Relaxed structures: P-62m Yb3Si5(10-10) on P-3m1 La2O2S(0001)

1 cell of Yb3Si5(10-10) on 2 of La2O2S(0001), with [0001] along [11-20]; the film is strained by +2.2% and −3.7% in the plane and +1.1% along its normal. The learned potential PET-MAD placed the film on the substrate, for up to three pairs of terminations. DFT then relaxed up to 6 Å on each side of the interface, with the rest of the substrate held and the rest of the film rigid, and the same atoms of each slab alone.

The interface (12 La, 12 O, 6 S, 10 Si and 6 Yb atoms), relaxed in r2SCAN+rVV10:
46
Lattice="4.0424 0 0 0 7.0017 0 0 0 44.8" pbc="T T F"
O 4.037 2.33 6.698
O 2.016 5.831 6.698
La 2.015 1.164 7.266
La 4.036 4.665 7.266
S 4.037 0.001 9.233
S 2.016 3.501 9.233
La 4.035 2.331 11.19
La 2.014 5.832 11.19
O 2.021 1.167 11.823
O 0 4.668 11.823
O 0 2.334 13.603
O 2.021 5.835 13.603
La 2.021 1.167 14.237
La 0 4.668 14.237
S 0 0 16.178
S 2.021 3.501 16.178
La 0 2.334 18.12
La 2.021 5.835 18.12
O 2.021 1.167 18.754
O 0 4.668 18.754
O 0 2.334 20.534
O 2.021 5.835 20.534
La 2.021 1.168 21.172
La 0 4.658 21.169
S 0 0.046 23.082
S 2.022 3.423 23.165
La 2.022 5.782 24.863
La 0.001 2.409 25.313
O 0.001 4.825 25.635
O 2.022 1.079 25.669
Si 2.021 0.565 27.42
Si 2.022 2.992 27.843
Yb 0.001 5.196 27.874
Yb 0.001 1.616 29.517
Si 2.022 6.349 29.729
Si 2.022 3.922 30.004
Si 2.022 0.733 31.622
Yb 0.001 5.358 31.706
Yb 0.001 1.888 33.54
Si 2.023 4.177 33.566
Si 2.022 6.506 33.622
Si 2.02 0.737 35.627
Si 2.023 3.091 35.643
Yb 0.002 5.394 35.782
Yb 0.003 1.861 37.584
Si 2.02 4.04 37.731

The strained slab of P-62m Yb3Si5(10-10) alone (10 Si and 6 Yb atoms), relaxed in r2SCAN+rVV10:
16
Lattice="4.0424 0 0 0 7.0017 0 0 0 24" pbc="T T F"
Si 2.025 0.377 7.051
Si 2.025 2.777 7.067
Yb 0.004 5.037 7.139
Yb 0.004 1.529 9.043
Si 2.025 6.203 9.072
Si 2.025 3.813 9.218
Si 2.025 0.47 11.048
Yb 0.004 5.084 11.088
Yb 0.004 1.602 12.955
Si 2.026 3.89 12.982
Si 2.025 6.219 13.038
Si 2.023 0.451 15.042
Si 2.026 2.805 15.059
Yb 0.005 5.108 15.197
Yb 0.006 1.574 17
Si 2.023 3.754 17.147

The interface (12 La, 12 O, 6 S, 10 Si and 6 Yb atoms), relaxed in r2SCAN+rVV10:
46
Lattice="4.0424 0 0 0 7.0017 0 0 0 44.8" pbc="T T F"
O 4.037 2.33 6.631
O 2.016 5.831 6.631
La 2.015 1.164 7.199
La 4.036 4.665 7.199
S 4.037 0.001 9.166
S 2.016 3.501 9.166
La 4.035 2.331 11.124
La 2.014 5.832 11.124
O 2.021 1.167 11.756
O 0 4.668 11.756
O 0 2.334 13.536
O 2.021 5.835 13.536
La 2.021 1.167 14.17
La 0 4.668 14.17
S 0 0 16.112
S 2.021 3.501 16.112
La 0 2.334 18.053
La 2.021 5.835 18.053
O 2.021 1.167 18.687
O 0 4.668 18.687
O 0 2.334 20.468
O 2.021 5.835 20.468
La 2.02 1.175 21.108
La 4.042 4.674 21.11
S 2.018 3.491 23.039
S 4.04 0.065 23.062
La 4.035 2.428 24.988
La 2.017 5.842 25.008
O 4.039 4.749 25.31
O 2.012 1.182 25.828
Yb 2.004 1.604 28.01
Si 4.024 3.741 27.962
Si 4.023 0.255 29.756
Yb 2.001 4.913 29.868
Si 4.022 2.639 29.984
Yb 2 1.392 31.797
Si 4.022 6.07 31.802
Si 4.022 3.693 32.059
Si 4.02 0.41 33.759
Yb 2.001 4.979 33.768
Yb 1.998 1.624 35.733
Si 4.018 3.892 35.808
Si 4.022 6.245 35.805
Si 4.013 0.454 37.825
Si 4.019 2.797 37.884
Yb 1.999 5.111 37.92

The strained slab of P-62m Yb3Si5(10-10) alone (10 Si and 6 Yb atoms), relaxed in r2SCAN+rVV10:
16
Lattice="4.0424 0 0 0 7.0017 0 0 0 24" pbc="T T F"
Si 4.007 3.735 7.126
Yb 1.986 1.639 7.271
Si 4.007 0.292 8.976
Yb 1.986 4.946 9.061
Si 4.007 2.689 9.162
Yb 1.985 1.419 11.015
Si 4.007 6.087 11.017
Si 4.007 3.719 11.25
Si 4.006 0.404 12.981
Yb 1.986 4.973 12.991
Yb 1.983 1.617 14.956
Si 4.003 3.886 15.03
Si 4.007 6.239 15.028
Si 3.998 0.448 17.047
Si 4.005 2.791 17.106
Yb 1.985 5.105 17.142
